Relaxed crystal structures

HfTiS6 (P-1), relaxed in r2SCAN+rVV10:
{"group": "P-1", "cell": {"a": 5.055, "b": 7.009, "c": 8.893, "alpha": 90.03, "beta": 97.43, "gamma": 90}, "sites": [["Ti", "2i", 0.2151, 0.1225, 0.346], ["Hf", "2i", 0.2155, 0.6265, 0.3471], ["S", "2i", 0.0287, 0.1169, 0.8261], ["S", "2i", 0.0298, 0.634, 0.8235], ["S", "2i", 0.6229, 0.1166, 0.8282], ["S", "2i", 0.6239, 0.6336, 0.8276], ["S", "2i", 0.7377, 0.1164, 0.4476], ["S", "2i", 0.7381, 0.633, 0.449]]}

Ti3WO8 (C2/m), relaxed in r2SCAN+rVV10:
{"group": "C2/m", "cell": {"a": 9.266, "b": 11.665, "c": 4.671, "beta": 91.05}, "sites": [["W", "4g", 0, 0.1097, 0], ["Ti", "4g", 0, 0.3694, 0], ["Ti", "4i", 0.2686, 0, 0.49], ["Ti", "4f", 0.25, 0.25, 0.5], ["O", "4i", 0.1144, 0, 0.7723], ["O", "4i", 0.0976, 0.5, 0.818], ["O", "8j", 0.1001, 0.2454, 0.8056], ["O", "8j", 0.1517, 0.1237, 0.2966], ["O", "8j", 0.1459, 0.3731, 0.3135]]}

In2TiOBr4 (P4mm), relaxed in r2SCAN+rVV10:
{"group": "P4mm", "cell": {"a": 7.63, "c": 3.847}, "sites": [["Ti", "1a", 0, 0, 0.075], ["O", "1a", 0, 0, 0.5166], ["Br", "4d", 0.2389, 0.2389, 0.0199], ["In", "2c", 0.5, 0, 0.5304]]}
